Relaxed structures from a DFT study of gaseous FeI(CO)2; name: dicarbonyliodoiron

They can include metastable forms and fragments. An ion may have rearranged or come apart. Learned potentials proposed many of the starting structures.

The neutral form of FeI(CO)2 (2 C, 1 Fe, 1 I and 2 O atoms, quartet), relaxed in ωB97X-D3(BJ):
6
pbc="F F F"
Fe 0.213 -0.281 -0.327
I 1.313 -1.724 -2.013
C 0.199 1.663 -0.433
O 0.238 2.784 -0.569
C -0.721 -0.978 1.233
O -1.243 -1.463 2.109

The cation of FeI(CO)2 (2 C, 1 Fe, 1 I and 2 O atoms, charge +1, quintet), relaxed in ωB97X-D3(BJ):
6
pbc="F F F"
Fe 0.088 -0.112 -0.141
I 1.138 -1.461 -1.827
C 0.277 1.95 -0.579
O 0.447 2.995 -0.924
C -0.773 -1.314 1.373
O -1.178 -2.058 2.097

The anion of FeI(CO)2 (2 C, 1 Fe, 1 I and 2 O atoms, charge -1, triplet), relaxed in ωB97X-D3(BJ):
6
pbc="F F F"
Fe 0.307 -0.383 -0.45
I 1.494 -1.852 -2.18
C 0.128 1.406 -0.299
O -0.042 2.542 -0.116
C -0.634 -0.779 1.037
O -1.254 -0.934 2.009
